Relaxed surfaces of CaLu2O4 (Fd-3m)

Miller indices refer to the conventional cell with roughly a = 9.5 Å. A slab's termination, or an adsorbate's site, needn't be the most stable one. Unless it was free, the lattice is the bulk crystal's, which may come from another functional.

A (100) slab (12 Ca, 24 Lu and 48 O atoms), relaxed in r2SCAN with the first 30 atoms held:
84
Lattice="6.6655 0 0 0 13.3309 0 0 0 29.3796" pbc="T T F"
Ca 3.333 1.666 12.333
Ca 3.333 8.332 12.333
O 0 3.517 13.381
O 0 6.481 13.381
O 0 10.182 13.381
O 0 13.147 13.381
Lu 1.666 4.999 13.512
Lu 4.999 4.999 13.512
Lu 1.666 11.665 13.512
Lu 4.999 11.665 13.512
O 3.333 3.517 13.642
O 3.333 6.481 13.642
O 3.333 10.182 13.642
O 3.333 13.147 13.642
Ca 0 1.666 14.69
Ca 0 8.332 14.69
O 1.85 4.999 15.738
O 4.815 4.999 15.738
O 1.85 11.665 15.738
O 4.815 11.665 15.738
Lu 3.333 0 15.868
Lu 3.333 3.333 15.868
Lu 3.333 6.665 15.868
Lu 3.333 9.998 15.868
O 1.85 1.666 15.998
O 4.815 1.666 15.998
O 1.85 8.332 15.998
O 4.815 8.332 15.998
Ca 0 4.999 17.046
Ca 0 11.665 17.046
Ca 1.244 11.665 8.364
O 3.095 0.053 8.689
O 3.095 9.945 8.689
O 3.334 2.978 8.837
O 3.334 7.02 8.837
O 0.001 0.08 8.937
Lu 4.908 1.562 8.91
Lu 1.669 1.709 8.936
Lu 1.669 8.289 8.936
Lu 4.908 8.436 8.91
O 0.001 9.918 8.937
O 6.561 2.924 8.967
O 6.561 7.074 8.967
Ca 3.329 4.999 9.81
Ca 3.588 11.665 10.035
O 5.149 1.564 11.026
O 5.149 8.435 11.026
O 1.467 1.679 11.061
Lu 6.616 3.371 11.092
Lu 6.616 6.627 11.092
O 1.467 8.319 11.061
Lu 0.04 0.004 11.183
O 1.443 4.999 11.244
Lu 0.04 9.994 11.183
O 1.544 11.665 11.19
O 5.135 4.999 11.281
O 5.283 11.665 11.357
O 3.332 3.2 18.082
O 3.332 6.799 18.082
O 3.332 0.296 18.161
Lu 1.677 1.723 18.201
Lu 4.988 1.722 18.201
Lu 1.677 8.276 18.201
Lu 4.988 8.276 18.201
O 3.332 9.702 18.161
O 0 0.202 18.288
O 0 9.797 18.288
O 0 3.179 18.389
O 0 6.819 18.389
Ca 3.333 4.999 19.556
O 1.477 1.514 20.414
O 5.188 1.514 20.414
O 1.477 8.484 20.414
O 5.188 8.484 20.414
Lu 0 10.08 20.38
Lu 0 13.249 20.38
Lu 0 3.377 20.506
Lu 0 6.621 20.506
Ca 3.333 10.019 20.452
Ca 3.333 13.31 20.453
O 1.374 4.999 20.62
O 5.291 4.999 20.62
O 1.556 11.665 20.673
O 5.109 11.665 20.673

A (311) slab (16 Ca, 32 Lu and 64 O atoms), relaxed in r2SCAN:
112
Lattice="11.5449 0 0 3.8483 12.7634 0 0 0 26.6087" pbc="T T F"
Lu 6.952 6.593 7.686
O 7.756 4.888 8.287
O 8.563 7.576 8.284
O 7.926 1.351 8.361
O 10.685 10.419 8.355
O 2.93 7.86 8.486
O 0.973 1.416 8.604
O 1.995 4.618 8.557
Ca 10.24 1.897 8.744
Ca 12.295 8.706 8.741
O 3.941 11.012 8.722
Lu 2.691 2.593 9.085
Lu 3.577 5.905 9.059
Lu 4.577 9.066 9.111
Lu 11.667 12.138 9.129
Lu 5.658 12.288 9.146
Lu 9.534 5.827 9.211
O 5.615 6.994 9.166
Ca 6.819 3.025 9.279
Ca 8.858 9.625 9.302
O 3.617 0.685 9.538
O 4.57 3.897 9.64
O 6.552 10.172 9.651
O 11.348 6.846 9.849
O 10.478 3.971 9.853
O 9.707 0.334 10.171
O 12.725 10.301 10.168
Lu 12.42 4.933 10.388
Lu 14.511 11.301 10.701
O 2.003 3.117 11.036
O 2.848 5.937 11.027
O 4.096 9.326 11.132
O 10.806 12.391 11.095
O 8.828 6.049 11.158
O 4.961 12.228 11.151
Ca 4.77 0.305 11.416
O 7.807 2.866 11.372
Ca 6.674 6.696 11.403
O 9.762 9.234 11.416
Lu 3.877 4.065 11.765
Lu 5.951 10.377 11.799
Lu 9.597 4.045 11.945
Lu 8.646 0.86 11.98
Lu 10.601 7.265 11.952
Lu 11.564 10.444 11.986
Ca 0.877 1.477 12.118
Ca 2.841 7.84 12.279
O 11.431 5.247 12.379
O 4.811 2.251 12.602
O 5.648 5.117 12.632
O 13.346 11.64 12.613
O 10.314 2.141 12.729
O 12.272 8.448 12.739
O 6.808 8.531 12.698
O 7.698 11.394 12.666
Lu 6.691 3.22 13.254
Lu 8.702 9.543 13.354
O 7.695 1.369 13.943
O 8.585 4.232 13.911
O 3.122 4.316 13.87
O 5.079 10.623 13.88
O 2.047 1.124 13.996
O 9.746 7.646 13.976
O 10.582 10.513 14.007
O 3.963 7.516 14.23
Ca 12.552 4.923 14.329
Ca 14.516 11.286 14.491
Lu 3.829 2.319 14.623
Lu 6.748 11.904 14.628
Lu 4.793 5.498 14.657
Lu 5.797 8.719 14.664
Lu 9.442 2.386 14.809
Lu 11.516 8.699 14.843
O 5.632 3.529 15.192
Ca 8.719 6.068 15.205
O 7.586 9.897 15.237
Ca 10.624 12.458 15.193
O 4.587 0.372 15.514
O 10.432 0.535 15.458
O 11.298 3.437 15.477
O 6.565 6.714 15.451
O 12.545 6.827 15.582
O 13.39 9.647 15.573
Lu 0.882 1.462 15.908
Lu 2.973 7.831 16.22
O 2.668 2.462 16.441
O 5.686 12.43 16.438
O 4.045 5.917 16.76
O 4.915 8.793 16.756
O 8.842 2.592 16.958
O 10.823 8.867 16.969
O 11.776 12.079 17.07
Ca 6.535 3.138 17.307
Ca 8.575 9.738 17.33
O 9.778 5.769 17.443
Lu 5.859 6.937 17.398
Lu 9.735 0.475 17.463
Lu 3.726 0.626 17.479
Lu 10.817 3.697 17.497
Lu 11.817 6.859 17.549
Lu 12.702 10.171 17.523
O 11.452 1.751 17.887
Ca 3.099 4.057 17.867
Ca 5.154 10.867 17.865
O 14.42 11.347 18.004
O 12.463 4.904 18.123
O 13.398 8.145 18.052
O 7.467 11.412 18.248
O 4.709 2.344 18.254
O 6.83 5.187 18.325
O 7.638 7.876 18.322
Lu 8.441 6.17 18.923

A (100) slab (6 Ca, 12 Lu and 24 O atoms), relaxed in r2SCAN with the first 14 atoms held:
42
Lattice="6.6655 0 0 0 6.6655 0 0 0 28.3314" pbc="T T F"
O 1.666 1.85 12.333
O 1.666 4.815 12.333
Lu 0 3.333 12.463
Lu 3.333 3.333 12.463
O 4.999 1.85 12.593
O 4.999 4.815 12.593
Ca 1.666 0 13.642
O 3.517 3.333 14.69
O 6.481 3.333 14.69
Lu 4.999 1.666 14.82
Lu 4.999 4.999 14.82
O 3.517 0 14.95
O 6.481 0 14.95
Ca 1.666 3.333 15.998
O 4.999 1.381 7.797
O 4.999 5.284 7.797
Lu 3.373 0 7.859
Lu 6.625 0 7.859
O 1.666 1.378 7.93
O 1.666 5.288 7.93
Ca 4.999 3.333 8.801
O 0.202 0 10.012
O 3.131 0 10.012
Lu 1.666 1.698 10.043
Lu 1.666 4.968 10.043
O 0.16 3.333 10.288
O 3.173 3.333 10.288
Ca 4.999 0 11.197
Lu 3.345 0 17.121
Lu 6.653 0 17.121
O 4.999 1.45 17.117
O 4.999 5.215 17.117
O 1.666 1.477 17.331
O 1.666 5.189 17.331
Ca 4.999 3.333 18.371
Lu 1.666 1.745 19.422
Lu 1.666 4.92 19.422
O 0.213 0 19.464
O 3.12 0 19.464
O 0.231 3.333 19.58
O 3.102 3.333 19.58
Ca 4.999 0 20.457

A (111) slab (8 Ca, 16 Lu and 32 O atoms), relaxed in r2SCAN with the first 22 atoms held:
56
Lattice="6.6655 0 0 0 11.5449 0 0 0 26.1247" pbc="T T F"
O 4.999 2.886 11.476
O 1.666 8.659 11.476
O 0.184 0.106 11.627
O 3.149 0.106 11.627
O 1.666 2.674 11.627
O 3.517 5.879 11.627
O 6.481 5.879 11.627
O 4.999 8.446 11.627
Ca 1.666 4.81 12.382
Ca 4.999 10.583 12.382
Lu 1.666 0.962 13.062
Lu 4.999 6.735 13.062
Ca 4.999 2.886 13.743
Ca 1.666 8.659 13.743
O 0.184 1.818 14.498
O 3.149 1.818 14.498
O 4.999 5.023 14.498
O 3.517 7.59 14.498
O 6.481 7.59 14.498
O 1.666 10.795 14.498
O 1.666 4.81 14.648
O 4.999 10.583 14.648
Lu 4.999 2.901 7.821
Ca 4.999 10.519 8.446
Ca 1.666 4.842 8.763
O 4.999 1.221 8.894
O 3.562 3.702 8.922
O 6.436 3.702 8.922
O 1.666 6.807 9.248
O 0.046 9.628 9.204
O 3.287 9.628 9.204
O 1.666 1.052 9.271
O 4.999 6.67 9.25
Lu -0.001 7.76 10.238
Lu 3.333 7.76 10.238
Lu 1.666 10.526 10.229
Lu 0.034 1.839 10.404
Lu 3.299 1.839 10.404
Lu 4.999 4.918 10.412
Lu 1.666 2.779 15.712
Lu 3.366 5.858 15.72
Lu 6.632 5.858 15.72
Lu 4.999 8.715 15.895
Lu 0.001 11.482 15.886
Lu 3.332 11.482 15.886
O 4.999 0.889 16.877
O 1.666 1.027 16.874
O 4.999 6.645 16.853
O 3.379 9.613 16.921
O 6.62 9.613 16.921
O 0.229 3.995 17.202
O 3.103 3.995 17.202
O 1.666 6.476 17.231
Ca 4.999 2.855 17.362
Ca 1.666 8.722 17.679
Lu 1.666 4.796 18.303

A (211) slab (12 Ca, 24 Lu and 48 O atoms), relaxed in r2SCAN with the first 34 atoms held:
84
Lattice="6.6655 0 0 0 16.327 0 0 0 26.7849" pbc="T T F"
Lu 1.666 0 11.468
O 1.666 3.856 11.468
Ca 1.666 6.123 11.468
Lu 4.999 8.164 11.468
Ca 1.666 10.204 11.468
O 1.666 12.471 11.468
O 4.999 12.32 11.681
O 0.184 1.436 12.324
O 3.149 1.436 12.324
Lu 0 13.606 12.43
Lu 3.333 13.606 12.43
O 3.517 9.449 12.537
O 6.481 9.449 12.537
O 1.666 14.891 13.18
Ca 4.999 0.68 13.392
Lu 1.666 2.721 13.392
Ca 4.999 4.762 13.392
O 4.999 7.028 13.392
Lu 4.999 10.885 13.392
O 4.999 14.741 13.392
O 1.666 6.878 13.605
O 3.517 12.32 14.248
O 6.481 12.32 14.248
Lu 0 8.164 14.355
Lu 3.333 8.164 14.355
O 0.184 4.007 14.461
O 3.149 4.007 14.461
O 4.999 9.449 15.104
O 1.666 1.586 15.317
Lu 1.666 5.442 15.317
O 1.666 9.299 15.317
Ca 1.666 11.565 15.317
Lu 4.999 13.606 15.317
Ca 1.666 15.647 15.317
O 1.666 7.01 7.731
Lu 4.999 2.68 7.784
Ca 1.666 4.921 7.89
O 4.999 6.904 7.919
O 3.56 3.916 8.475
O 6.438 3.916 8.475
Lu 0.042 8.094 8.665
Lu 3.291 8.094 8.665
O 3.488 12.981 8.728
O 6.511 12.981 8.728
O 4.999 1.604 9.412
Ca 4.999 11.588 9.424
Ca 4.999 14.593 9.391
Lu 4.999 5.449 9.495
O 1.666 9.224 9.487
O 4.999 9.251 9.527
Lu 1.666 13.51 9.578
O 1.666 1.53 9.799
O 3.52 6.803 10.379
O 6.479 6.803 10.379
Lu 0.023 2.625 10.565
Lu 3.31 2.625 10.565
O 0.185 14.948 10.712
O 3.148 14.948 10.712
O 4.999 4.008 11.174
O 4.999 1.377 15.554
O 0.176 6.97 16.224
O 3.157 6.97 16.224
Lu 0.017 2.725 16.401
Lu 3.316 2.725 16.401
O 3.476 14.767 16.38
O 6.523 14.767 16.38
O 4.999 3.938 16.993
O 1.666 4.079 16.951
Ca 4.999 5.983 17.067
Lu 1.666 8.215 17.132
Lu 4.999 0.128 17.346
Ca 4.999 10.156 17.251
O 4.999 12.381 17.358
O 1.666 12.149 17.662
O 3.34 1.225 17.972
O 6.659 1.225 17.972
Lu 3.348 13.741 18.152
Lu 6.651 13.741 18.152
O 0.246 9.465 18.318
O 3.086 9.465 18.318
O 4.999 14.777 18.916
Lu 1.666 10.664 19.029
Ca 1.666 0.528 19.071
O 1.666 14.595 19.137
